Relaxed crystal structures

Ge3Si2O(PO4)6 (P-31c), relaxed in HSE06:
{"group": "P-31c", "cell": {"a": 8.029, "c": 16.477}, "sites": [["Ge", "2c", "1/3", "2/3", 0.25], ["Ge", "4f", "1/3", "2/3", 0.5247], ["Si", "4e", 0, 0, 0.1531], ["P", "12i", 0.048, 0.3861, 0.392], ["O", "2a", 0, 0, 0.25], ["O", "12i", 0.0399, 0.2036, 0.8826], ["O", "12i", 0.1174, 0.5374, 0.9097], ["O", "12i", 0.1382, 0.4741, 0.3113], ["O", "12i", 0.1963, 0.447, 0.4597]]}

Ge(BO3)Cl (P213), relaxed in HSE06:
{"group": "P2_13", "cell": {"a": 7.939}, "sites": [["Ge", "4a", 0.1605, 0.1605, 0.1605], ["B", "4a", 0.5944, 0.5944, 0.5944], ["Cl", "4a", 0.3138, 0.3138, 0.3138], ["O", "12b", 1.0029, 0.27, 0.0541]]}

K6GeO4(SO4) (P21), relaxed in HSE06:
{"group": "P2_1", "cell": {"a": 8.815, "b": 7.716, "c": 8.386, "beta": 88.68}, "sites": [["Ge", "2a", 0.229, 0.265, -0.0095], ["O", "2a", 0.2868, 0.3592, 0.1725], ["O", "2a", 0.0278, 0.2597, -0.007], ["O", "2a", 0.2906, 0.0469, -0.0212], ["O", "2a", 0.2938, 0.3824, 0.821], ["S", "2a", 0.2583, 0.8096, 0.4882], ["O", "2a", 0.137, 0.7142, 0.5743], ["O", "2a", 0.4096, 0.7586, 0.5465], ["O", "2a", 0.2373, 0.9985, 0.5126], ["O", "2a", 0.2529, 0.7703, 0.3161], ["K", "2a", 0.0203, -0.0027, 0.7815], ["K", "2a", 0.5236, 0.5596, 0.2588], ["K", "2a", 0.7407, 0.8563, 0.4953], ["K", "2a", 0.4494, 1.0539, 0.2347], ["K", "2a", 0.9699, 0.5068, 0.7875], ["K", "2a", 0.7424, 0.2066, 0.0058]]}

K5CaGeO4(PO4) (P21), relaxed in HSE06:
{"group": "P2_1", "cell": {"a": 8.974, "b": 7.033, "c": 8.557, "beta": 89.94}, "sites": [["Ge", "2a", 0.2095, 0.265, 0.9858], ["O", "2a", 0.2563, 0.3726, 0.1656], ["O", "2a", 0.0132, 0.2398, 0.9753], ["O", "2a", 0.2857, 0.0334, 0.9607], ["O", "2a", 0.2668, 0.4385, 0.8475], ["P", "2a", 0.2626, 0.8139, 0.46], ["O", "2a", 0.1238, 0.705, 0.5167], ["O", "2a", 0.4077, 0.7361, 0.5322], ["O", "2a", 0.2458, 0.0256, 0.499], ["O", "2a", 0.2752, 0.79, 0.2795], ["K", "2a", 0.0242, -0.001, 0.7213], ["K", "2a", 0.5298, 0.5491, 0.2773], ["K", "2a", 0.721, 0.8787, 0.4762], ["K", "2a", 0.4531, 0.0806, 0.228], ["K", "2a", 0.9738, 0.5286, 0.7483], ["Ca", "2a", 0.7744, 0.2043, 0.9689]]}

K7GeO4(PO4) (P21), relaxed in HSE06:
{"group": "P2_1", "cell": {"a": 8.881, "b": 7.262, "c": 10.169, "beta": 77.58}, "sites": [["Ge", "2a", 0.2236, 0.2746, 1.0106], ["O", "2a", 0.2371, 0.4093, 0.1531], ["O", "2a", 0.0266, 0.251, 1.0018], ["O", "2a", 0.2948, 0.0506, 1.0265], ["O", "2a", 0.32, 0.3759, 0.857], ["P", "2a", 0.2722, 0.8318, 0.5489], ["O", "2a", 0.1288, 0.7114, 0.6058], ["O", "2a", 0.3923, 0.8104, 0.6384], ["O", "2a", 0.2215, 0.0368, 0.5475], ["O", "2a", 0.3432, 0.7669, 0.404], ["K", "2a", 0.1, -0.0116, 0.8253], ["K", "2a", 0.4949, 0.5639, 0.2076], ["K", "2a", 0.3935, 0.0778, 0.2519], ["K", "2a", 1.0164, 0.4963, 0.8141], ["K", "2a", 0.7244, 0.2019, 0.0128], ["K", "2a", 0.6344, 0.87, 0.4104], ["K", "2a", 0.9069, 0.9822, 0.595]]}

K7GeO4(PO4) (P21), relaxed in HSE06:
{"group": "P2_1", "cell": {"a": 9.456, "b": 7.06, "c": 9.401, "beta": 80.22}, "sites": [["Ge", "2a", 0.2441, 0.2535, 0.9627], ["O", "2a", 0.1982, 0.3457, 0.1393], ["O", "2a", 0.0921, 0.2511, 0.8726], ["O", "2a", 0.3083, 0.019, 0.9803], ["O", "2a", 0.3824, 0.3842, 0.8576], ["P", "2a", 0.2582, 0.8189, 0.5052], ["O", "2a", 0.1214, 0.7215, 0.5887], ["O", "2a", 0.3922, 0.7475, 0.5634], ["O", "2a", 0.2439, 0.0363, 0.5213], ["O", "2a", 0.2736, 0.7669, 0.3432], ["K", "2a", 0.0969, 0.8482, 0.8915], ["K", "2a", 0.5364, 0.5688, 0.3184], ["K", "2a", 0.4185, 0.1043, 0.2553], ["K", "2a", 0.9099, 0.5158, 0.7544], ["K", "2a", 0.6211, 0.1736, 0.939], ["K", "2a", 0.7407, 0.8973, 0.3684], ["K", "2a", 0.9572, 0.0496, 0.6621]]}

K6NaGeVO8 (P21), relaxed in HSE06:
{"group": "P2_1", "cell": {"a": 9.464, "b": 7.144, "c": 9.598, "beta": 82.83}, "sites": [["Ge", "2a", 0.2337, 0.2494, 0.9643], ["O", "2a", 0.184, 0.3602, 0.1284], ["O", "2a", 0.082, 0.2655, 0.87], ["O", "2a", 0.2636, 0.0105, 0.996], ["O", "2a", 0.3836, 0.3554, 0.8692], ["V", "2a", 0.2606, 0.8197, 0.503], ["O", "2a", 0.1089, 0.7134, 0.5793], ["O", "2a", 0.4048, 0.7368, 0.5735], ["O", "2a", 0.247, 0.056, 0.5202], ["O", "2a", 0.2799, 0.7666, 0.3285], ["Na", "2a", 0.0369, 0.9409, 0.9448], ["K", "2a", 0.5311, 0.5689, 0.3151], ["K", "2a", 0.4226, 0.0881, 0.24], ["K", "2a", 0.9112, 0.5357, 0.7461], ["K", "2a", 0.6581, 0.1771, 0.9458], ["K", "2a", 0.7459, 0.9014, 0.3576], ["K", "2a", 0.9635, 0.0479, 0.6616]]}

K6NaGeO3(PO4)S (P21), relaxed in HSE06:
{"group": "P2_1", "cell": {"a": 10.194, "b": 7.17, "c": 9.593, "beta": 85.46}, "sites": [["Ge", "2a", 0.2099, 0.2276, 0.9907], ["O", "2a", 0.1583, 0.3591, 0.1415], ["O", "2a", 0.0879, 0.2531, 0.8698], ["O", "2a", 0.2169, -0.0029, 1.0469], ["S", "2a", 0.4068, 0.3221, 0.904], ["P", "2a", 0.2547, 0.817, 0.5047], ["O", "2a", 0.1237, 0.7313, 0.5704], ["O", "2a", 0.3737, 0.7366, 0.5765], ["O", "2a", 0.2502, 0.0333, 0.5174], ["O", "2a", 0.2696, 0.7648, 0.3477], ["Na", "2a", 0.0296, 0.931, 0.9579], ["K", "2a", 0.5149, 0.5626, 0.3578], ["K", "2a", 0.3988, 0.095, 0.2369], ["K", "2a", 0.9196, 0.5465, 0.7112], ["K", "2a", 0.6975, 0.1711, 0.9198], ["K", "2a", 0.7577, 0.9062, 0.3432], ["K", "2a", 0.9765, 0.0532, 0.6615]]}

K6NaAlGeO7 (P213), relaxed in HSE06:
{"group": "P2_13", "cell": {"a": 10.399}, "sites": [["O", "4a", 0.0014, 0.0014, 0.0014], ["Ge", "4a", 0.1016, 0.1016, 0.1016], ["Al", "4a", 0.8986, 0.8986, 0.8986], ["Na", "4a", 0.4382, 0.4382, 0.4382], ["O", "12b", 0.2615, 0.0819, 0.0523], ["O", "12b", 0.7413, 0.908, 0.9587], ["K", "12b", 0.2687, 0.8458, 0.9479], ["K", "12b", 0.7632, 0.1562, 0.0571]]}

K6NaGeVO8 (P21), relaxed in HSE06:
{"group": "P2_1", "cell": {"a": 9.12, "b": 6.694, "c": 10.551, "beta": 78.08}, "sites": [["Ge", "2a", 0.2152, 0.2533, 0.0089], ["O", "2a", 0.2271, 0.3911, 0.1503], ["O", "2a", 0.0253, 0.2193, 0.0005], ["O", "2a", 0.2952, 0.0116, 0.0098], ["O", "2a", 0.3041, 0.3943, 0.8722], ["V", "2a", 0.2713, 0.8697, 0.5367], ["O", "2a", 0.1471, 0.6829, 0.5951], ["O", "2a", 0.4124, 0.8657, 0.6205], ["O", "2a", 0.1771, 0.0926, 0.5626], ["O", "2a", 0.3438, 0.8315, 0.3772], ["K", "2a", 0.1061, 0.955, 0.8197], ["K", "2a", 0.4828, 0.5829, 0.1972], ["K", "2a", 0.4331, 0.1, 0.2008], ["K", "2a", 0.0188, 0.4627, 0.8025], ["Na", "2a", 0.7803, 0.1793, -0.0133], ["K", "2a", 0.6338, 0.8871, 0.3969], ["K", "2a", 0.8951, 0.912, 0.5883]]}

K6NaGeVO8 (P-1), relaxed in HSE06:
{"group": "P-1", "cell": {"a": 9.486, "b": 8.282, "c": 7.895, "alpha": 96.46, "beta": 83.2, "gamma": 92.7}, "sites": [["Ge", "2i", 0.249, 0.1853, 1.0587], ["O", "2i", 0.2156, 0.2377, 0.2829], ["O", "2i", 0.087, 0.1969, 0.9652], ["O", "2i", 0.2964, 0.9782, 1.0262], ["O", "2i", 0.3842, 0.3138, 0.9676], ["V", "2i", 0.2812, 0.7434, 0.5371], ["O", "2i", 0.2393, 0.6196, 0.6965], ["O", "2i", 0.4612, 0.7588, 0.4986], ["O", "2i", 0.2091, -0.0714, 0.598], ["O", "2i", 0.2169, 0.6662, 0.3511], ["Na", "2i", 0.1161, 0.9009, 0.876], ["K", "2i", 0.4385, 0.4425, 0.2953], ["K", "2i", 0.4945, -0.0142, 0.2431], ["K", "2i", 0.9663, 0.5501, 0.7595], ["K", "2i", 0.6665, 0.3402, 0.9831], ["K", "2i", 0.7393, 0.7383, 0.358], ["K", "2i", 0.9065, 0.061, 0.6973]]}

K6NaGeVO8 (P-1), relaxed in HSE06:
{"group": "P-1", "cell": {"a": 9.241, "b": 7.361, "c": 9.081, "alpha": 85.96, "beta": 88.74, "gamma": 100.41}, "sites": [["Ge", "2i", 0.2529, 0.2335, 0.9804], ["O", "2i", 0.2217, 0.3703, 0.126], ["O", "2i", 0.0876, 0.1767, 0.8823], ["O", "2i", 0.3014, 0.0262, 0.0602], ["O", "2i", 0.3933, 0.3497, 0.8545], ["V", "2i", 0.2288, 0.7912, 0.555], ["O", "2i", 0.2289, 0.7635, 0.7425], ["O", "2i", 0.3232, 0.6394, 0.4776], ["O", "2i", 0.3074, 0.0125, 0.494], ["O", "2i", 0.0506, 0.7504, 0.5017], ["Na", "2i", 0.1028, 0.8655, 0.9455], ["K", "2i", 0.4421, 0.3997, 0.3179], ["K", "2i", 0.4928, 0.9281, 0.2706], ["K", "2i", 0.9487, 0.4706, 0.7293], ["K", "2i", 0.6239, 0.3178, 0.0152], ["K", "2i", 0.7798, 0.7059, 0.3748], ["K", "2i", 0.9, 0.9543, 0.7065]]}
